Relaxed structures: Si0.09375Ge0.90625/Si0.34375Ge0.625Sn0.03125 on Si0.15625Ge0.84375(001)

Each layer is strained to the substrate's lattice, and an alloy is one quasirandom cell.

Bulk Si0.09375Ge0.90625, strained in its (001) plane (29 Ge and 3 Si atoms), relaxed in r2SCAN+rVV10:
32
Lattice="7.9422 0 0 0 7.9422 0 0 0 11.274" pbc="T T T"
Si 0.022 0.004 0.733
Ge 3.948 0.004 0.733
Ge 3.976 3.967 0.709
Ge 7.938 3.967 0.711
Si 1.96 0.001 2.093
Ge 5.983 0.027 2.114
Ge 5.957 3.945 2.137
Ge 1.985 3.971 2.113
Ge 1.98 1.955 3.494
Si 5.96 1.98 3.516
Ge 1.98 5.987 3.495
Ge 5.96 5.962 3.519
Ge 3.994 1.977 4.897
Ge 7.918 1.981 4.903
Ge 0.004 5.96 4.928
Ge 3.966 5.965 4.921
Ge 3.975 0.005 6.336
Ge 7.938 0.005 6.335
Ge 0 3.966 6.329
Ge 3.971 3.966 6.33
Ge 1.985 0.005 7.745
Ge 5.957 0 7.751
Ge 1.981 3.966 7.751
Ge 5.962 3.971 7.757
Ge 1.981 1.982 9.166
Ge 5.963 1.976 9.173
Ge 1.981 5.961 9.166
Ge 5.962 5.965 9.173
Ge 0.005 1.954 10.599
Ge 3.968 1.98 10.575
Ge 0.001 5.987 10.605
Ge 3.972 5.962 10.58

Bulk Si0.34375Ge0.625Sn0.03125, strained in its (001) plane (20 Ge, 11 Si and 1 Sn atoms), relaxed in r2SCAN+rVV10:
32
Lattice="7.9422 0 0 0 7.9422 0 0 0 11.17" pbc="T T T"
Ge 0.028 0.006 0.74
Sn 3.95 0.003 0.723
Ge 0.027 3.965 0.733
Ge 3.942 3.969 0.719
Si 1.991 3.944 2.131
Ge 5.948 4.001 2.139
Si 1.904 0.027 2.206
Ge 6.04 7.909 2.214
Si 1.998 1.996 3.501
Ge 1.973 5.945 3.519
Ge 5.938 1.996 3.555
Si 5.965 5.945 3.577
Ge 0.039 2.005 4.888
Si 3.929 1.96 4.89
Si 7.927 5.942 4.894
Si 3.982 5.981 4.896
Si 3.944 0.002 6.25
Ge 0.029 3.997 6.271
Ge 3.945 3.967 6.251
Ge 0.026 7.921 6.269
Si 1.975 3.978 7.632
Si 2.013 7.935 7.629
Ge 5.927 0.026 7.655
Ge 5.973 3.944 7.654
Ge 1.974 1.996 8.989
Si 5.969 1.997 9.044
Ge 1.977 5.946 8.993
Ge 5.967 5.944 9.054
Ge 3.99 2.071 10.374
Ge 3.951 5.871 10.4
Ge 7.927 1.983 10.451
Ge 0.023 5.96 10.478

A superlattice of the two layers (70 Ge, 24 Si and 2 Sn atoms), relaxed in r2SCAN:
96
Lattice="7.9422 0 0 0 7.9422 0 0 0 33.666" pbc="T T T"
Ge 3.94 0.003 0.673
Ge 0 3.998 0.733
Ge 3.967 3.968 0.652
Si 0.027 7.92 0.709
Ge 5.975 0.028 2.075
Ge 5.937 3.942 2.115
Ge 2.002 3.983 2.103
Si 1.966 7.931 2.065
Ge 1.985 1.951 3.461
Si 5.955 1.977 3.488
Ge 1.993 5.992 3.486
Ge 5.946 5.965 3.489
Ge 3.993 1.974 4.873
Ge 7.919 1.981 4.872
Ge 3.97 5.968 4.913
Ge 7.941 5.961 4.898
Ge 3.977 0.009 6.318
Ge 7.937 0.005 6.311
Ge 3.972 3.963 6.312
Ge 7.941 3.965 6.307
Ge 1.988 0.006 7.724
Ge 5.956 0.002 7.731
Ge 1.981 3.965 7.736
Ge 5.962 3.969 7.743
Ge 1.986 1.977 9.155
Ge 5.96 1.972 9.159
Ge 1.987 5.965 9.152
Ge 5.959 5.969 9.157
Ge 0.003 1.942 10.577
Ge 3.971 1.978 10.574
Ge 0.001 5.999 10.583
Ge 3.974 5.963 10.58
Ge 7.937 3.965 11.933
Si 0.019 0.005 12.005
Ge 3.951 0.004 12.017
Ge 3.981 3.966 11.989
Si 1.953 0.004 13.369
Ge 5.99 0.025 13.408
Ge 5.992 3.945 13.39
Ge 1.957 3.965 13.354
Ge 1.953 5.97 14.744
Ge 1.959 1.971 14.763
Si 5.985 2 14.791
Ge 5.989 5.941 14.802
Ge 3.996 2.063 16.115
Ge 3.95 5.88 16.125
Ge 7.92 1.986 16.225
Ge 0.022 5.957 16.251
Ge 3.939 3.973 17.62
Sn 3.955 7.941 17.643
Ge 0.023 0.006 17.677
Ge 0.027 3.965 17.675
Si 1.908 0.027 19.13
Si 1.999 3.944 19.055
Ge 5.938 4.004 19.062
Ge 6.036 7.907 19.148
Si 2.002 1.996 20.424
Ge 1.976 5.944 20.445
Ge 5.933 1.999 20.48
Si 5.961 5.942 20.507
Ge 0.039 2.006 21.81
Si 3.927 1.96 21.818
Si 7.928 5.94 21.819
Si 3.981 5.981 21.825
Si 3.943 0.002 23.176
Ge 0.03 3.997 23.198
Ge 3.944 3.967 23.177
Ge 0.025 7.921 23.193
Ge 5.924 0.027 24.581
Ge 5.97 3.944 24.582
Si 1.976 3.978 24.56
Si 2.014 7.935 24.554
Ge 1.976 1.996 25.915
Ge 1.979 5.946 25.919
Si 5.966 1.997 25.972
Ge 5.963 5.945 25.982
Ge 3.988 2.073 27.308
Ge 3.949 5.87 27.334
Ge 7.926 1.981 27.373
Ge 0.023 5.963 27.399
Ge 0.031 0.007 28.834
Sn 3.945 0.004 28.828
Ge 0.027 3.966 28.817
Ge 3.943 3.969 28.831
Si 1.976 3.944 30.228
Ge 5.965 4.002 30.239
Si 1.897 0.028 30.312
Ge 6.044 7.91 30.306
Si 1.982 2.001 31.602
Ge 1.959 5.941 31.623
Ge 5.954 1.993 31.652
Si 5.98 5.949 31.672
Ge 0.038 1.982 33.025
Si 3.93 1.981 32.954
Si 3.987 5.961 32.961
Si 7.924 5.963 33.027
